Relaxed structures: R3m MoS2(0001) on P-3m1 BaMg2As2(10-11)

14 cells of MoS2(0001) on 3 of BaMg2As2(10-11), with [01-10] along [1-10-1]; the film is strained by −0.6% and −4.8% in the plane and +1.8% along its normal. The learned potential PET-MAD placed the film on the substrate, for up to three pairs of terminations. DFT then relaxed up to 6 Å on each side of the interface, with the rest of the substrate held and the rest of the film rigid, and the same atoms of each slab alone.

The interface (42 As, 21 Ba, 42 Mg, 56 Mo and 112 S atoms), relaxed in r2SCAN+rVV10:
273
Lattice="-6.702 -8.6433 0 6.702 -8.6433 0 0 0 60.48" pbc="T T F"
Mg -0.002 -14.163 6.888
Mg -2.236 -5.52 6.888
Mg 2.232 -5.52 6.888
As -2.235 -12.881 7.28
As 2.233 -12.881 7.28
As -0.001 -4.238 7.28
Ba -4.469 -10.366 7.411
Ba -0.001 -10.366 7.411
Ba 4.466 -10.366 7.411
As -0.002 -16.6 7.749
As -2.236 -7.957 7.749
As 2.232 -7.957 7.749
Mg -4.469 -6.723 8.602
Mg -0.001 -6.723 8.602
Mg 4.467 -6.723 8.602
Mg -2.235 -12.44 9.948
Mg 2.233 -12.44 9.948
Mg -0.001 -3.797 9.948
As -4.47 -11.137 10.712
As -0.002 -11.137 10.712
As 4.466 -11.137 10.712
Ba -2.236 -8.67 10.979
Ba 2.232 -8.67 10.979
Ba -0.002 -0.027 10.979
As -4.469 -6.188 11.213
As -0.001 -6.188 11.213
As 4.467 -6.188 11.213
Mg 0 -13.543 11.966
Mg -2.234 -4.899 11.966
Mg 2.234 -4.899 11.966
Mg -4.468 -10.691 13.423
Mg 0 -10.691 13.423
Mg 4.468 -10.691 13.423
As -2.234 -9.4 14.219
As 2.234 -9.4 14.219
As 0 -0.756 14.219
Ba -4.468 -6.929 14.424
Ba 0 -6.929 14.424
Ba 4.468 -6.929 14.424
As 0 -13.102 14.63
As -2.234 -4.458 14.63
As 2.234 -4.458 14.63
Mg -2.234 -11.81 15.426
Mg 2.234 -11.81 15.426
Mg 0 -3.167 15.426
Mg -2.234 -8.959 16.883
Mg 2.234 -8.959 16.883
Mg 0 -0.316 16.883
As -4.468 -7.668 17.679
As 0 -7.668 17.679
As 4.468 -7.668 17.679
Ba 0 -13.84 17.885
Ba -2.234 -5.197 17.885
Ba 2.234 -5.197 17.885
As -2.234 -11.369 18.09
As 2.234 -11.369 18.09
As 0 -2.726 18.09
Mg -4.468 -10.078 18.886
Mg 0 -10.078 18.886
Mg 4.468 -10.078 18.886
Mg -4.468 -7.227 20.343
Mg 0 -7.227 20.343
Mg 4.468 -7.227 20.343
As 0 -14.579 21.139
As -2.234 -5.935 21.139
As 2.234 -5.935 21.139
Ba -2.234 -12.108 21.345
Ba 2.234 -12.108 21.345
Ba 0 -3.465 21.345
As -4.468 -9.637 21.55
As 0 -9.637 21.55
As 4.468 -9.637 21.55
Mg 0 -16.989 22.346
Mg -2.234 -8.346 22.346
Mg 2.234 -8.346 22.346
Mg 0 -14.138 23.803
Mg -2.234 -5.494 23.803
Mg 2.234 -5.494 23.803
As -2.235 -12.838 24.557
As 2.236 -12.842 24.563
As 0.003 -4.195 24.568
Ba 4.473 -10.351 24.81
Ba -4.466 -10.344 24.82
Ba -0.001 -10.349 24.804
As 0.004 -16.549 25.058
As -2.231 -7.905 25.062
As 2.235 -7.903 25.053
Mg -4.463 -6.611 25.803
Mg -0.003 -6.604 25.798
Mg 4.474 -6.607 25.792
Mg -2.233 -12.315 27.181
Mg 2.243 -12.323 27.191
Mg 0.008 -3.671 27.202
As 0.006 -11.056 28.019
As 4.472 -11.059 28.036
As -4.461 -11.061 28.059
Ba 2.23 -8.654 28.421
As 4.48 -6.127 28.427
Ba -2.224 -8.657 28.523
Ba 6.691 -8.64 28.502
As -4.463 -6.126 28.455
As 0.01 -6.12 28.454
Mg -0.007 -13.465 28.976
Mg -2.224 -4.825 29.01
Mg 2.271 -4.847 28.995
S -1.055 -15.387 31.694
S 1.801 -14.144 31.709
S -0.579 -12.307 31.666
S 2.287 -11.058 31.662
S -2.98 -10.431 31.666
S 5.166 -9.815 31.678
S -0.105 -9.195 31.671
S -5.371 -8.584 31.683
S 2.762 -7.964 31.683
S -2.501 -7.347 31.688
S 0.367 -6.121 31.722
S 3.221 -4.884 31.674
S -2.024 -4.277 31.683
S 0.847 -3.034 31.674
Mo -2.351 -12.095 33.248
Mo 0.043 -13.953 33.288
Mo 2.909 -12.713 33.27
Mo 0.524 -10.864 33.252
Mo -4.74 -10.251 33.26
Mo 3.398 -9.631 33.26
Mo -1.868 -9.01 33.272
Mo 6.269 -8.393 33.288
Mo 0.998 -7.771 33.286
Mo -4.265 -7.151 33.277
Mo 3.879 -6.535 33.261
Mo -1.386 -5.926 33.288
Mo 1.468 -4.688 33.287
Mo -0.912 -2.831 33.264
S -0.593 -12.283 34.844
S 2.281 -11.052 34.843
S -2.978 -10.447 34.842
S 2.774 -7.97 34.848
S 3.249 -4.876 34.846
S -1.071 -15.379 34.865
S 1.808 -14.14 34.869
S 5.153 -9.827 34.854
S -0.106 -9.215 34.851
S -5.366 -8.594 34.855
S -2.501 -7.359 34.861
S 0.371 -6.12 34.881
S -2.026 -4.258 34.853
S 0.846 -3.023 34.856
S 0.723 -15.537 37.984
S -1.67 -13.685 37.984
S 1.202 -12.451 37.984
S -4.064 -11.833 37.984
S 4.074 -11.216 37.984
S -1.192 -10.598 37.984
S 1.681 -9.364 37.984
S -3.585 -8.746 37.984
S 4.553 -8.129 37.984
S -0.713 -7.511 37.984
S 2.159 -6.277 37.984
S -3.107 -5.659 37.984
S -0.234 -4.425 37.984
S 0.244 -1.338 37.984
Mo -1.04 -15.342 39.566
Mo 1.832 -14.107 39.566
Mo -0.562 -12.255 39.566
Mo 2.311 -11.021 39.566
Mo -2.955 -10.403 39.566
Mo 5.183 -9.786 39.566
Mo -0.083 -9.168 39.566
Mo -5.349 -8.551 39.566
Mo 2.789 -7.934 39.566
Mo -2.477 -7.316 39.566
Mo 0.396 -6.082 39.566
Mo 3.268 -4.847 39.566
Mo -1.998 -4.229 39.566
Mo 0.874 -2.995 39.566
S 0.723 -15.54 41.147
S -1.671 -13.688 41.147
S 1.202 -12.453 41.147
S -4.064 -11.835 41.147
S 4.074 -11.218 41.147
S -1.192 -10.601 41.147
S 1.68 -9.366 41.147
S -3.586 -8.749 41.147
S 4.553 -8.131 41.147
S -0.713 -7.514 41.147
S 2.159 -6.279 41.147
S -3.107 -5.662 41.147
S -0.235 -4.427 41.147
S 0.244 -1.34 41.147
S 0.085 -13.891 44.3
S 2.957 -12.656 44.3
S -2.309 -12.039 44.3
S 0.564 -10.804 44.3
S -4.702 -10.187 44.3
S 3.436 -9.569 44.3
S -1.83 -8.952 44.3
S 6.308 -8.335 44.3
S 1.042 -7.717 44.3
S -4.224 -7.1 44.3
S 3.915 -6.483 44.3
S -1.351 -5.865 44.3
S 1.521 -4.63 44.3
S -0.873 -2.778 44.3
Mo 0.715 -15.548 45.882
Mo -1.679 -13.696 45.882
Mo 1.194 -12.461 45.882
Mo -4.072 -11.844 45.882
Mo 4.066 -11.226 45.882
Mo -1.2 -10.609 45.882
Mo 1.672 -9.374 45.882
Mo -3.594 -8.757 45.882
Mo 4.545 -8.139 45.882
Mo -0.721 -7.522 45.882
Mo 2.151 -6.287 45.882
Mo -3.115 -5.67 45.882
Mo -0.243 -4.435 45.882
Mo 0.236 -1.348 45.882
S 0.085 -13.893 47.463
S 2.957 -12.659 47.463
S -2.309 -12.041 47.463
S 0.563 -10.807 47.463
S -4.703 -10.189 47.463
S 3.436 -9.572 47.463
S -1.83 -8.954 47.463
S 6.308 -8.337 47.463
S 1.042 -7.72 47.463
S -4.224 -7.102 47.463
S 3.914 -6.485 47.463
S -1.352 -5.867 47.463
S 1.521 -4.633 47.463
S -0.873 -2.781 47.463
S -1.011 -15.301 50.498
S 1.861 -14.067 50.498
S -0.533 -12.214 50.498
S 2.34 -10.98 50.498
S -2.926 -10.362 50.498
S 5.212 -9.745 50.498
S -0.054 -9.128 50.498
S -5.32 -8.51 50.498
S 2.818 -7.893 50.498
S -2.448 -7.275 50.498
S 0.425 -6.041 50.498
S 3.297 -4.806 50.498
S -1.969 -4.189 50.498
S 0.903 -2.954 50.498
Mo 0.097 -13.87 52.078
Mo 2.969 -12.635 52.078
Mo -2.297 -12.017 52.078
Mo 0.575 -10.783 52.078
Mo -4.69 -10.165 52.078
Mo 3.448 -9.548 52.078
Mo -1.818 -8.93 52.078
Mo 6.32 -8.313 52.078
Mo 1.054 -7.696 52.078
Mo -4.212 -7.078 52.078
Mo 3.926 -6.461 52.078
Mo -1.339 -5.844 52.078
Mo 1.533 -4.609 52.078
Mo -0.861 -2.757 52.078
S -1.013 -15.303 53.66
S 1.86 -14.069 53.66
S -0.534 -12.216 53.66
S 2.338 -10.982 53.66
S -2.928 -10.364 53.66
S 5.211 -9.747 53.66
S -0.055 -9.13 53.66
S -5.321 -8.512 53.66
S 2.817 -7.895 53.66
S -2.449 -7.277 53.66
S 0.423 -6.043 53.66
S 3.296 -4.808 53.66
S -1.97 -4.191 53.66
S 0.902 -2.956 53.66

The strained slab of R3m MoS2(0001) alone (56 Mo and 112 S atoms), relaxed in r2SCAN+rVV10:
168
Lattice="-6.702 -8.6433 0 6.702 -8.6433 0 0 0 35.84" pbc="T T F"
S -1.064 -15.363 6.983
S 1.809 -14.129 6.983
S -0.585 -12.277 6.983
S 2.288 -11.042 6.983
S -2.978 -10.425 6.983
S 5.16 -9.807 6.983
S -0.106 -9.19 6.983
S -5.372 -8.572 6.983
S 2.767 -7.955 6.983
S -2.499 -7.337 6.983
S 0.372 -6.102 6.983
S 3.245 -4.868 6.983
S -2.021 -4.25 6.983
S 0.852 -3.016 6.983
Mo 0.046 -13.933 8.564
Mo 2.918 -12.698 8.563
Mo -2.348 -12.081 8.564
Mo 0.524 -10.846 8.564
Mo -4.741 -10.229 8.563
Mo 3.397 -9.612 8.564
Mo -1.869 -8.994 8.563
Mo 6.269 -8.377 8.563
Mo 1.003 -7.759 8.563
Mo -4.263 -7.142 8.563
Mo 3.875 -6.525 8.564
Mo -1.391 -5.907 8.563
Mo 1.482 -4.672 8.563
Mo -0.912 -2.82 8.563
S -1.063 -15.363 10.143
S 1.809 -14.127 10.142
S -0.584 -12.275 10.143
S 2.288 -11.041 10.143
S -2.978 -10.423 10.143
S 5.161 -9.806 10.143
S -0.106 -9.188 10.143
S -5.371 -8.571 10.143
S 2.768 -7.954 10.144
S -2.499 -7.336 10.143
S 0.373 -6.101 10.143
S 3.245 -4.867 10.143
S -2.02 -4.249 10.143
S 0.852 -3.014 10.143
S 0.713 -15.537 13.181
S -1.681 -13.685 13.181
S 1.192 -12.45 13.181
S -4.074 -11.833 13.181
S 4.064 -11.216 13.181
S -1.202 -10.598 13.181
S 1.67 -9.364 13.181
S -3.595 -8.746 13.181
S 4.543 -8.129 13.181
S -0.723 -7.511 13.181
S 2.149 -6.277 13.181
S -3.117 -5.659 13.181
S -0.244 -4.424 13.181
S 0.234 -1.337 13.181
Mo -1.051 -15.342 14.763
Mo 1.822 -14.107 14.763
Mo -0.572 -12.255 14.763
Mo 2.3 -11.02 14.763
Mo -2.965 -10.403 14.763
Mo 5.173 -9.786 14.763
Mo -0.093 -9.168 14.763
Mo -5.359 -8.551 14.763
Mo 2.779 -7.933 14.763
Mo -2.487 -7.316 14.763
Mo 0.386 -6.081 14.763
Mo 3.258 -4.847 14.763
Mo -2.008 -4.229 14.763
Mo 0.864 -2.994 14.763
S 0.713 -15.54 16.344
S -1.681 -13.688 16.344
S 1.191 -12.453 16.344
S -4.074 -11.835 16.344
S 4.064 -11.218 16.344
S -1.202 -10.601 16.344
S 1.67 -9.366 16.344
S -3.596 -8.748 16.344
S 4.542 -8.131 16.344
S -0.723 -7.514 16.344
S 2.149 -6.279 16.344
S -3.117 -5.662 16.344
S -0.245 -4.427 16.344
S 0.234 -1.34 16.344
S 0.075 -13.891 19.497
S 2.947 -12.656 19.497
S -2.319 -12.039 19.497
S 0.553 -10.804 19.497
S -4.712 -10.187 19.497
S 3.426 -9.569 19.497
S -1.84 -8.952 19.497
S 6.298 -8.335 19.497
S 1.032 -7.717 19.497
S -4.234 -7.1 19.497
S 3.904 -6.482 19.497
S -1.361 -5.865 19.497
S 1.511 -4.63 19.497
S -0.883 -2.778 19.497
Mo 0.705 -15.548 21.079
Mo -1.689 -13.696 21.079
Mo 1.183 -12.461 21.079
Mo -4.082 -11.844 21.079
Mo 4.056 -11.226 21.079
Mo -1.21 -10.609 21.079
Mo 1.662 -9.374 21.079
Mo -3.604 -8.757 21.079
Mo 4.534 -8.139 21.079
Mo -0.731 -7.522 21.079
Mo 2.141 -6.287 21.079
Mo -3.125 -5.67 21.079
Mo -0.253 -4.435 21.079
Mo 0.226 -1.348 21.079
S 0.074 -13.893 22.66
S 2.947 -12.658 22.66
S -2.319 -12.041 22.66
S 0.553 -10.806 22.66
S -4.713 -10.189 22.66
S 3.425 -9.572 22.66
S -1.84 -8.954 22.66
S 6.298 -8.337 22.66
S 1.032 -7.72 22.66
S -4.234 -7.102 22.66
S 3.904 -6.485 22.66
S -1.362 -5.867 22.66
S 1.511 -4.633 22.66
S -0.883 -2.78 22.66
S -1.022 -15.301 25.696
S 1.851 -14.066 25.696
S -0.543 -12.214 25.696
S 2.329 -10.979 25.696
S -2.936 -10.362 25.696
S 5.202 -9.745 25.696
S -0.064 -9.127 25.696
S -5.33 -8.51 25.696
S 2.808 -7.893 25.696
S -2.458 -7.275 25.696
S 0.415 -6.04 25.696
S 3.287 -4.806 25.696
S -1.979 -4.188 25.696
S 0.893 -2.954 25.696
Mo 0.087 -13.869 27.275
Mo 2.959 -12.635 27.275
Mo -2.307 -12.017 27.275
Mo 0.565 -10.782 27.275
Mo -4.701 -10.165 27.275
Mo 3.438 -9.548 27.275
Mo -1.828 -8.93 27.275
Mo 6.31 -8.313 27.275
Mo 1.044 -7.696 27.275
Mo -4.222 -7.078 27.275
Mo 3.916 -6.461 27.275
Mo -1.35 -5.843 27.275
Mo 1.523 -4.609 27.275
Mo -0.871 -2.756 27.275
S -1.023 -15.303 28.857
S 1.849 -14.068 28.857
S -0.544 -12.216 28.857
S 2.328 -10.981 28.857
S -2.938 -10.364 28.857
S 5.2 -9.747 28.857
S -0.066 -9.129 28.857
S -5.331 -8.512 28.857
S 2.807 -7.895 28.857
S -2.459 -7.277 28.857
S 0.413 -6.042 28.857
S 3.286 -4.808 28.857
S -1.98 -4.19 28.857
S 0.892 -2.956 28.857
